Relaxed surfaces of Y3AlO6 (Cmc21)

Miller indices refer to the conventional cell with roughly a = 8.9 Å, b = 11.2 Å, c = 5.3 Å. A slab's termination, or an adsorbate's site, needn't be the most stable one. Unless it was free, the lattice is the bulk crystal's, which may come from another functional.

A (110) slab (6 Al, 36 O and 18 Y atoms), relaxed in r2SCAN with the first 26 atoms held:
60
Lattice="5.3547 0 0 0 7.0686 0 0 0 35.3546" pbc="T T F"
O 3.767 3.964 13.48
Y 2.693 1.975 13.633
O 3.558 6.679 13.92
O 0.88 0.39 14.542
Y 0.016 5.094 14.829
O 1.09 3.105 14.982
Al 0.211 1.679 15.571
O 3.813 1.845 15.704
Y 2.693 6.924 16.289
O 3.92 5.066 16.463
O 1.242 5.337 16.679
Y 2.454 3.427 16.966
O 1.09 1.421 17.092
O 3.767 0.148 18.263
Y 5.131 5.21 18.389
O 3.92 3.3 18.675
O 1.242 3.572 18.892
Y 0.016 1.714 19.065
O 1.135 6.793 19.651
Al 2.889 6.958 19.783
O 3.767 5.533 20.372
Y 2.693 3.544 20.526
O 3.558 1.179 20.812
O 0.88 1.959 21.435
Y 0.016 6.663 21.721
O 1.09 4.674 21.874
O 0.877 5.653 7.861
O 1.002 1.602 8.077
Y 0.206 3.582 8.073
Al 0.253 0.088 8.594
O 3.882 0.2 8.901
O 3.891 3.573 9.327
Y 2.662 5.498 9.467
O 1.277 3.752 9.891
Y 2.486 1.82 9.983
O 1.137 6.994 10.19
O 3.779 5.613 11.397
Y 5.138 3.636 11.522
O 3.917 1.764 11.735
O 1.244 2.001 12.014
Y 0.017 0.162 12.133
O 1.132 5.228 12.752
Al 2.885 5.386 12.907
Al 0.208 3.252 22.448
O 3.809 3.409 22.603
Y 2.694 1.407 23.221
O 3.921 6.637 23.34
O 1.24 6.874 23.62
Y 2.461 5.002 23.833
O 1.102 3.025 23.957
O 3.814 1.644 25.164
Y 5.164 6.818 25.371
O 3.955 4.886 25.464
Y 5.339 3.14 25.888
O 1.214 5.064 26.028
O 1.204 1.369 26.454
Al 2.93 1.481 26.761
Y 2.883 5.056 27.282
O 3.679 7.036 27.278
O 3.554 2.985 27.493
